Relaxed point defects in CaCuGa (Pnma)

Each is one defect in a periodic cell, named by the atoms that it adds and removes. Nearby atoms may have rearranged, and its site needn't be the most stable one. Unless it was free, the lattice is the bulk crystal's, which may come from another functional.

One Ca vacancy (Ca15Cu16Ga16), relaxed in PBEsol:
47
Lattice="-7.0916 0 7.2589 7.0916 -8.7837 0 14.1831 -17.5674 14.5178" pbc="T T T"
Cu 5.683 -7.686 0.723
Ca 3.432 -5.489 1.341
Ca 7.005 -9.775 2.393
Cu 2.173 -3.304 2.892
Ga 4.71 -7.686 3.065
Ga 2.281 -5.507 4.159
Cu 4.817 -9.914 4.282
Ca 0.065 -3.343 4.993
Ca 3.63 -7.686 5.837
Ga 5.964 -9.72 6.526
Cu 1.376 -5.514 6.535
Ga -1.197 -5.518 6.725
Ga 8.293 -12.131 7.82
Ga 1.193 -7.686 7.831
Cu 12.706 -16.469 7.997
Cu 5.759 -12.099 7.958
Ca 10.559 -14.301 8.608
Ca 3.467 -9.854 8.608
Ca 14.088 -18.646 9.422
Ca 7.005 -14.38 9.652
Cu 9.264 -12.067 10.15
Cu 2.199 -7.686 10.215
Ga 11.847 -16.469 10.335
Ga 4.753 -12.043 10.276
Ga 9.478 -14.231 11.44
Ga 2.386 -9.924 11.44
Cu 4.817 -14.241 11.541
Cu 12.037 -18.659 11.6
Ca 7.157 -12.028 12.252
Ca 10.653 -16.469 13.111
Ca 3.645 -12.113 13.127
Cu 8.457 -14.238 13.714
Cu 1.366 -9.918 13.714
Ga 5.964 -14.435 13.785
Ga 12.986 -18.637 13.984
Ga 8.082 -16.469 14.788
Ga 15.385 -20.808 15.079
Cu 12.851 -20.84 15.217
Ca 10.524 -18.667 15.859
Ca 14.088 -23.077 16.681
Cu 9.182 -16.469 17.371
Ga 11.844 -20.896 17.534
Ga 9.373 -18.648 18.676
Cu 12.037 -23.063 18.859
Ca 7.158 -16.469 19.513
Ca 10.736 -20.826 20.386
Cu 8.467 -18.642 21.053

One Cu vacancy (Ca16Cu15Ga16), relaxed in PBEsol:
47
Lattice="-7.0916 0 7.2589 7.0916 -8.7837 0 14.1831 -17.5674 14.5178" pbc="T T T"
Cu 5.723 -7.686 0.71
Ca 3.469 -5.489 1.38
Ca 6.994 -9.922 2.23
Cu 2.169 -3.29 2.923
Ga 4.803 -7.686 3.028
Ga 2.314 -5.476 4.202
Cu 4.918 -9.866 4.307
Ca 0.063 -3.293 5.025
Ca 3.623 -7.686 5.844
Cu 1.381 -5.492 6.57
Ga 5.85 -9.846 6.679
Ga -1.219 -5.502 6.665
Ga 8.335 -12.084 7.83
Ga 1.121 -7.686 7.764
Cu 12.781 -16.469 7.983
Cu 5.741 -12.062 7.95
Ca 10.524 -14.37 8.718
Ca 3.432 -9.786 8.718
Ca 14.094 -18.681 9.492
Ca 6.994 -14.233 9.489
Cu 9.261 -12.082 10.182
Ga 4.743 -12.068 10.307
Ga 11.945 -16.469 10.356
Cu 11.972 -18.661 11.59
Cu 4.918 -14.289 11.566
Ga 9.437 -14.169 11.553
Ga 2.345 -9.986 11.553
Ca 0.126 -7.686 12.232
Ca 7.154 -12.079 12.284
Ca 10.718 -16.469 13.135
Ca 3.661 -12.151 13.182
Cu 8.446 -14.27 13.834
Cu 1.354 -9.885 13.834
Ga 12.964 -18.653 13.924
Ga 5.85 -14.309 13.938
Ga 15.426 -20.855 15.089
Ga 8.285 -16.469 15.085
Cu 12.833 -20.877 15.209
Ca 10.561 -18.666 15.898
Ca 14.094 -23.042 16.75
Cu 9.282 -16.469 17.432
Ga 11.834 -20.871 17.566
Ga 9.406 -18.679 18.72
Cu 11.972 -23.062 18.849
Ca 7.193 -16.469 19.482
Ca 10.753 -20.788 20.441
Cu 8.473 -18.663 21.088

One Ga vacancy (Ca16Cu16Ga15), relaxed in PBEsol:
47
Lattice="-7.0916 0 7.2589 7.0916 -8.7837 0 14.1831 -17.5674 14.5178" pbc="T T T"
Ca 3.503 -5.495 1.364
Ca 7.089 -9.731 2.092
Ga 4.804 -7.686 3.018
Cu 2.222 -3.309 2.956
Ga 2.331 -5.505 4.2
Cu 4.934 -9.868 4.262
Ca 0.05 -3.239 4.974
Ca 3.592 -7.686 5.863
Cu 1.329 -5.337 6.485
Ga -1.26 -5.461 6.6
Ga 5.835 -9.875 6.669
Cu 12.808 -16.469 7.92
Cu 5.769 -12.078 7.911
Ga 8.339 -12.056 7.883
Ca 10.576 -14.271 8.666
Ca 3.484 -9.884 8.666
Ca 7.089 -14.425 9.351
Ca 14.118 -18.643 9.508
Ga 4.821 -12.108 10.25
Cu 9.314 -12.063 10.215
Ga 11.958 -16.469 10.287
Cu 9.433 -16.469 10.403
Cu 11.96 -18.683 11.522
Cu 4.934 -14.288 11.521
Ga 9.356 -14.239 11.478
Ga 2.265 -9.916 11.478
Ca 7.141 -12.133 12.233
Ca 0.048 -7.686 12.303
Ca 10.704 -16.469 13.091
Ca 3.631 -12.097 13.108
Cu 8.442 -14.272 13.843
Cu 1.35 -9.884 13.843
Ga 12.924 -18.694 13.859
Ga 5.835 -14.28 13.927
Cu 19.782 -25.253 15.106
Ga 15.431 -20.883 15.142
Ga 8.35 -16.469 15.112
Cu 12.86 -20.861 15.17
Ca 10.595 -18.66 15.881
Ca 14.118 -23.08 16.767
Ga 11.912 -20.831 17.509
Cu 9.3 -16.469 17.467
Ga 9.423 -18.65 18.718
Cu 11.96 -23.04 18.781
Ca 7.192 -16.469 19.64
Ca 10.723 -20.842 20.367
Cu 8.42 -18.818 21.003
